Relaxed structures: I4/mmm In(101) on Fm-3m PbF2(110)

10 cells of In(101) on 4 of PbF2(110), with [10-1] along [001]; the film is strained by +2.2% and +0.8% in the plane and −2.5% along its normal. The learned potential PET-MAD placed the film on the substrate, for up to three pairs of terminations. DFT then relaxed up to 6 Å on each side of the interface, with the rest of the substrate held and the rest of the film rigid, and the same atoms of each slab alone.

The interface (F72In50Pb36), relaxed in r2SCAN+rVV10:
158
Lattice="0 5.8937 0 -16.67 0 0 0 0 43.2" pbc="T T F"
F -14.585 1.389 6.621
F -10.417 1.389 6.621
F -6.25 1.389 6.621
F -2.082 1.389 6.621
F -14.586 4.497 6.6
F -10.419 4.497 6.6
F -6.251 4.497 6.6
F -2.084 4.497 6.6
Pb -12.52 5.891 6.558
Pb -8.353 5.891 6.558
Pb -4.185 5.891 6.558
Pb -0.018 5.891 6.558
Pb -14.59 2.947 8.438
Pb -10.422 2.947 8.438
Pb -6.255 2.947 8.438
Pb -2.087 2.947 8.438
F -12.503 1.4 8.462
F -8.336 1.4 8.462
F -4.168 1.4 8.462
F -0.001 1.4 8.462
F -12.506 4.49 8.457
F -8.339 4.49 8.457
F -4.171 4.49 8.457
F -0.004 4.49 8.457
F -14.587 1.457 10.675
F -10.419 1.457 10.675
F -6.252 1.457 10.675
F -2.084 1.457 10.675
F -14.583 4.429 10.668
F -10.416 4.429 10.668
F -6.248 4.429 10.668
F -2.081 4.429 10.668
Pb -12.507 5.891 10.683
Pb -8.34 5.891 10.683
Pb -4.172 5.891 10.683
Pb -0.005 5.891 10.683
F -12.502 1.473 12.74
F -8.335 1.473 12.74
F -4.168 1.473 12.74
F 0 1.473 12.74
Pb -14.586 2.947 12.74
Pb -10.419 2.947 12.74
Pb -6.251 2.947 12.74
Pb -2.084 2.947 12.74
F -12.502 4.42 12.74
F -8.335 4.42 12.74
F -4.168 4.42 12.74
F 0 4.42 12.74
Pb -12.502 0 14.824
Pb -8.335 0 14.824
Pb -4.168 0 14.824
Pb 0 0 14.824
F -14.586 1.473 14.824
F -10.419 1.473 14.824
F -6.251 1.473 14.824
F -2.084 1.473 14.824
F -14.586 4.42 14.824
F -10.419 4.42 14.824
F -6.251 4.42 14.824
F -2.084 4.42 14.824
F -12.502 1.473 16.907
F -8.335 1.473 16.907
F -4.168 1.473 16.907
F 0 1.473 16.907
Pb -14.586 2.947 16.907
Pb -10.419 2.947 16.907
Pb -6.251 2.947 16.907
Pb -2.084 2.947 16.907
F -12.502 4.42 16.907
F -8.335 4.42 16.907
F -4.168 4.42 16.907
F 0 4.42 16.907
Pb -12.5 0 18.967
Pb -8.33 -0.001 18.964
F -10.421 1.449 18.965
F -14.586 1.466 18.967
F -6.243 1.455 18.965
F -2.087 1.465 18.969
F -14.585 4.423 18.973
F -10.423 4.445 18.964
F -6.246 4.436 18.967
F -2.089 4.425 18.973
Pb -4.174 5.892 18.967
Pb -0.001 5.893 18.964
F -12.538 1.436 21.127
F -8.34 1.444 21.119
F -4.132 1.437 21.129
F -0.003 1.455 21.091
Pb -14.591 2.942 21.096
Pb -10.421 2.945 21.133
Pb -6.252 2.942 21.137
Pb -2.079 2.944 21.096
F -8.335 4.448 21.12
F 0 4.426 21.088
F -12.537 4.454 21.125
F -4.133 4.452 21.129
F -10.45 1.375 22.974
F -6.215 1.373 22.975
F -10.451 4.502 22.987
F -6.215 4.503 22.986
Pb -12.407 5.888 23.083
Pb -8.331 5.886 23.078
Pb -4.258 5.888 23.085
Pb -0.002 5.885 23.085
F -14.656 1.516 23.158
F -2.009 1.519 23.153
F -14.646 4.362 23.158
F -2.022 4.362 23.153
In -14.926 2.926 25.138
In -1.724 2.927 25.144
In -11.712 3.011 25.974
In -8.321 2.999 25.976
In -4.933 3.011 25.975
In -10.024 0.068 26.199
In -6.585 0.071 26.195
In -13.387 0.033 26.329
In -3.209 0.029 26.323
In -16.629 5.811 26.364
In -8.302 1.106 28.749
In -14.973 1.21 28.738
In -1.635 1.206 28.737
In -16.646 3.946 28.713
In -13.36 3.983 28.728
In -9.982 4.006 28.719
In -6.64 4.006 28.717
In -3.26 3.98 28.724
In -11.621 1.134 28.763
In -4.983 1.129 28.761
In -16.641 2.127 31.246
In -13.307 2.127 31.246
In -9.973 2.127 31.246
In -6.639 2.127 31.246
In -3.305 2.127 31.246
In -14.974 5.073 31.246
In -11.64 5.073 31.246
In -8.306 5.073 31.246
In -4.972 5.073 31.246
In -1.638 5.073 31.246
In -16.64 0.18 33.809
In -13.306 0.18 33.809
In -9.972 0.18 33.809
In -6.638 0.18 33.809
In -3.304 0.18 33.809
In -14.973 3.127 33.809
In -11.639 3.127 33.809
In -8.305 3.127 33.809
In -4.971 3.127 33.809
In -1.637 3.127 33.809
In -14.973 1.194 36.464
In -11.639 1.194 36.464
In -8.305 1.194 36.464
In -4.971 1.194 36.464
In -1.637 1.194 36.464
In -16.64 4.141 36.464
In -13.306 4.141 36.464
In -9.972 4.141 36.464
In -6.638 4.141 36.464
In -3.304 4.141 36.464

The strained slab of I4/mmm In(101) alone (In50), relaxed in r2SCAN+rVV10:
50
Lattice="0 5.8937 0 -16.67 0 0 0 0 24" pbc="T T F"
In -16.637 0.106 6.769
In -13.303 0.106 6.769
In -9.969 0.106 6.769
In -6.635 0.106 6.769
In -3.301 0.106 6.769
In -14.97 3.053 6.769
In -11.636 3.053 6.769
In -8.302 3.053 6.769
In -4.968 3.053 6.769
In -1.634 3.053 6.769
In -14.975 1.113 9.455
In -11.641 1.113 9.455
In -8.307 1.113 9.455
In -4.973 1.113 9.455
In -1.639 1.113 9.455
In -16.642 4.059 9.455
In -13.308 4.059 9.455
In -9.974 4.059 9.455
In -6.64 4.059 9.455
In -3.306 4.059 9.455
In -16.646 2.127 11.993
In -13.312 2.127 11.993
In -9.978 2.127 11.993
In -6.644 2.127 11.993
In -3.31 2.127 11.993
In -14.979 5.074 11.993
In -11.645 5.074 11.993
In -8.311 5.074 11.993
In -4.977 5.074 11.993
In -1.643 5.074 11.993
In -16.645 0.181 14.555
In -13.311 0.181 14.555
In -9.977 0.181 14.555
In -6.643 0.181 14.555
In -3.309 0.181 14.555
In -14.978 3.128 14.555
In -11.644 3.128 14.555
In -8.31 3.128 14.555
In -4.976 3.128 14.555
In -1.642 3.128 14.555
In -14.978 1.195 17.21
In -11.644 1.195 17.21
In -8.31 1.195 17.21
In -4.976 1.195 17.21
In -1.642 1.195 17.21
In -16.645 4.142 17.21
In -13.311 4.142 17.21
In -9.977 4.142 17.21
In -6.643 4.142 17.21
In -3.309 4.142 17.21
